Relaxed crystal structures

CuCoSnS4 (Imma), relaxed in r2SCAN:
{"group": "Imma", "cell": {"a": 7.135, "b": 7.001, "c": 9.988}, "sites": [["Cu", "4e", 0, 0.25, 0.1177], ["Co", "4b", 0, 0, 0.5], ["Sn", "4d", 0.25, 0.25, 0.75], ["S", "8h", 0, 0.0047, 0.2696], ["S", "8i", 0.2818, 0.25, 0.0019]]}

Cu2SnS4 (I-4), relaxed in r2SCAN:
{"group": "I-4", "cell": {"a": 5.241, "c": 10.643}, "sites": [["Sn", "2a", 0, 0, 0], ["Cu", "2b", 0, 0, 0.5], ["Cu", "2c", 0, 0.5, 0.25], ["S", "8g", 0.269, 0.2603, 0.134]]}

Cu4SnS5 (I-4), relaxed in r2SCAN:
{"group": "I-4", "cell": {"a": 8.384, "c": 5.346}, "sites": [["Sn", "2a", 0, 0, 0], ["Cu", "8g", 0.193, 0.402, 0.9924], ["S", "8g", 0.1068, 0.2117, 0.265], ["S", "2d", 0, 0.5, 0.75]]}

LiCu2SnS4 (I-42m), relaxed in r2SCAN:
{"group": "I-42m", "cell": {"a": 5.417, "c": 10.844}, "sites": [["Sn", "2a", 0, 0, 0], ["Li", "2b", 0, 0, 0.5], ["Cu", "4d", 0, 0.5, 0.25], ["S", "8i", 0.2525, 0.2525, 0.1346]]}

Cu3SnS5 (R3m), relaxed in r2SCAN:
{"group": "R3m", "cell": {"a": 3.732, "c": 42.086}, "sites": [["Sn", "3a", 0, 0, 0], ["Cu", "3a", 0, 0, 0.425], ["Cu", "3a", 0, 0, 0.8259], ["Cu", "3a", 0, 0, 0.5772], ["S", "3a", 0, 0, 0.3685], ["S", "3a", 0, 0, 0.7728], ["S", "3a", 0, 0, 0.1772], ["S", "3a", 0, 0, 0.2272], ["S", "3a", 0, 0, 0.6307]]}

Cu4SnS5 (I-4m2), relaxed in r2SCAN:
{"group": "I-4m2", "cell": {"a": 3.796, "c": 26.481}, "sites": [["Sn", "2a", 0, 0, 0], ["Cu", "4e", 0, 0, 0.3869], ["Cu", "4e", 0, 0, 0.2042], ["S", "4f", 0, 0.5, 0.0627], ["S", "4f", 0, 0.5, 0.8424], ["S", "2c", 0, 0.5, 0.25]]}

Cu2NiSnS5 (R3m), relaxed in r2SCAN:
{"group": "R3m", "cell": {"a": 3.751, "c": 41.213}, "sites": [["Sn", "3a", 0, 0, 0], ["Cu", "3a", 0, 0, 0.4258], ["Ni", "3a", 0, 0, 0.8278], ["Cu", "3a", 0, 0, 0.5759], ["S", "3a", 0, 0, 0.3692], ["S", "3a", 0, 0, 0.774], ["S", "3a", 0, 0, 0.1735], ["S", "3a", 0, 0, 0.2251], ["S", "3a", 0, 0, 0.6301]]}

Cu3SnS5 (R3m), relaxed in PBEsol:
{"group": "R3m", "cell": {"a": 3.7, "c": 41.815}, "sites": [["Sn", "3a", 0, 0, 0], ["Cu", "3a", 0, 0, 0.4242], ["Cu", "3a", 0, 0, 0.8258], ["Cu", "3a", 0, 0, 0.5769], ["S", "3a", 0, 0, 0.3692], ["S", "3a", 0, 0, 0.7728], ["S", "3a", 0, 0, 0.1766], ["S", "3a", 0, 0, 0.2271], ["S", "3a", 0, 0, 0.6302]]}

Cu4SnS5 (I-4), relaxed in PBEsol:
{"group": "I-4", "cell": {"a": 8.32, "c": 5.299}, "sites": [["Sn", "2a", 0, 0, 0], ["Cu", "8g", 0.1933, 0.4016, 0.9931], ["S", "8g", 0.1079, 0.2141, 0.2686], ["S", "2d", 0, 0.5, 0.75]]}
